Relaxed structures: Pb(111) on V2C(110) (ζ-Fe2N structure)

The metal film is strained to fit the substrate, and the learned potential PET-MAD placed it. DFT then relaxed the substrate's upper half and the film's two nearest planes, with the rest of the film rigid.

The substrate's slab alone (36 C and 72 V atoms), relaxed in r2SCAN+rVV10:
108
Lattice="-7.2856 4.994 0 -7.2856 -9.988 0 0 0 31.8736" pbc="T T F"
V -14.273 -4.635 5.5
V -6.988 -4.635 5.5
V -10.632 -2.856 5.5
V -3.346 -2.856 5.5
V -6.988 0.359 5.5
V -3.346 2.138 5.5
C -6.268 -6.311 5.989
C -9.911 -6.175 5.989
C -6.268 -1.317 5.989
C -9.911 -1.181 5.989
C -2.626 -1.181 5.989
C -6.268 3.677 5.989
V -8.106 -7.029 6.362
V -11.749 -5.457 6.363
V -4.463 -5.456 6.363
V -8.106 -2.035 6.362
V -4.463 -0.462 6.363
V -8.106 2.959 6.362
C -7.427 -8.739 7.144
V -9.254 -4.608 7.074
C -11.069 -3.746 7.144
C -7.427 -3.745 7.144
C -3.784 -3.746 7.144
V -12.897 -2.884 7.074
V -5.611 -2.884 7.074
V -9.254 0.386 7.074
V -1.968 0.386 7.074
C -7.427 1.249 7.144
C -3.784 1.248 7.144
V -5.611 2.11 7.074
V -10.301 -7.07 7.968
V -13.944 -5.416 7.967
V -6.658 -5.416 7.967
V -10.301 -2.076 7.968
V -3.015 -2.076 7.968
V -6.658 -0.422 7.967
V -7.798 -7.873 8.883
V -11.441 -4.612 8.883
V -4.155 -4.612 8.883
V -7.798 -2.879 8.883
V -4.155 0.382 8.883
V -7.798 2.115 8.883
V -5.213 -7.112 9.702
V -8.856 -5.373 9.702
V -5.213 -2.118 9.702
V -8.856 -0.379 9.702
V -1.571 -0.379 9.702
V -5.213 2.876 9.702
C -10.691 -6.242 9.756
C -7.049 -6.242 9.756
C -10.691 -1.248 9.756
C -7.049 -1.248 9.756
C -3.406 -1.248 9.756
C -7.048 3.746 9.756
C -8.194 -8.751 10.649
C -8.194 -3.757 10.649
C -11.836 -3.735 10.649
C -4.551 -3.735 10.649
C -8.194 1.237 10.649
C -4.551 1.259 10.649
V -10.016 -7.867 10.708
V -13.659 -4.618 10.709
V -6.374 -4.618 10.709
V -10.016 -2.873 10.708
V -2.731 -2.873 10.708
V -6.373 0.376 10.709
V -7.437 -7.114 11.519
V -11.079 -5.371 11.519
V -7.437 -2.12 11.519
V -11.079 -0.377 11.519
V -3.793 -0.377 11.519
V -7.437 2.874 11.519
V -8.578 -4.577 12.439
V -12.219 -2.915 12.439
V -4.934 -2.915 12.439
V -8.578 0.417 12.439
V -1.292 0.417 12.439
V -4.934 2.079 12.439
V -9.626 -7.105 13.333
C -11.451 -6.239 13.259
C -7.809 -6.246 13.259
V -13.268 -5.382 13.33
V -5.983 -5.382 13.33
V -9.626 -2.111 13.333
V -2.34 -2.111 13.333
C -7.809 -1.252 13.259
C -11.451 -1.245 13.259
C -4.166 -1.245 13.259
V -5.983 -0.388 13.33
C -7.809 3.742 13.259
V -7.123 -7.956 14.037
V -10.766 -4.532 14.04
V -3.48 -4.532 14.04
V -7.123 -2.962 14.037
V -3.48 0.462 14.04
V -7.123 2.032 14.037
C -8.961 -8.673 14.416
C -12.604 -3.815 14.416
C -5.318 -3.815 14.416
C -8.961 -3.679 14.416
C -5.318 1.179 14.416
C -8.961 1.315 14.416
V -8.24 -5.354 14.904
V -11.883 -2.14 14.903
V -4.597 -2.14 14.903
V -8.24 -0.36 14.904
V -0.954 -0.36 14.904
V -4.597 2.854 14.903

The strained film alone (44 Pb atoms), relaxed in r2SCAN+rVV10:
44
Lattice="-7.2856 4.994 0 -7.2856 -9.988 0 0 0 31.8736" pbc="T T F"
Pb -7.369 -7.922 16.984
Pb -12.667 -5.652 16.984
Pb -9.356 -5.198 16.984
Pb -6.044 -4.744 16.984
Pb -11.343 -2.474 16.984
Pb -8.031 -2.02 16.984
Pb -4.719 -1.566 16.984
Pb -1.408 -1.112 16.984
Pb -10.018 0.704 16.984
Pb -6.706 1.158 16.984
Pb -3.395 1.612 16.984
Pb -7.16 -9.791 19.761
Pb -9.147 -7.067 19.761
Pb -5.835 -6.613 19.761
Pb -11.134 -4.343 19.761
Pb -7.822 -3.889 19.761
Pb -4.511 -3.435 19.761
Pb -9.809 -1.165 19.761
Pb -6.498 -0.711 19.761
Pb -3.186 -0.257 19.761
Pb -8.485 2.013 19.761
Pb -5.173 2.467 19.761
Pb -10.926 -6.293 22.852
Pb -7.614 -5.839 22.852
Pb -4.302 -5.385 22.852
Pb -12.913 -3.569 22.852
Pb -9.601 -3.115 22.852
Pb -6.289 -2.661 22.852
Pb -2.978 -2.207 22.852
Pb -8.276 0.063 22.852
Pb -4.965 0.517 22.852
Pb -1.653 0.971 22.852
Pb -6.952 3.241 22.852
Pb -7.393 -7.806 25.712
Pb -12.692 -5.536 25.712
Pb -9.38 -5.082 25.712
Pb -6.069 -4.628 25.712
Pb -11.367 -2.358 25.712
Pb -8.056 -1.904 25.712
Pb -4.744 -1.45 25.712
Pb -1.432 -0.996 25.712
Pb -10.043 0.82 25.712
Pb -6.731 1.274 25.712
Pb -3.419 1.728 25.712
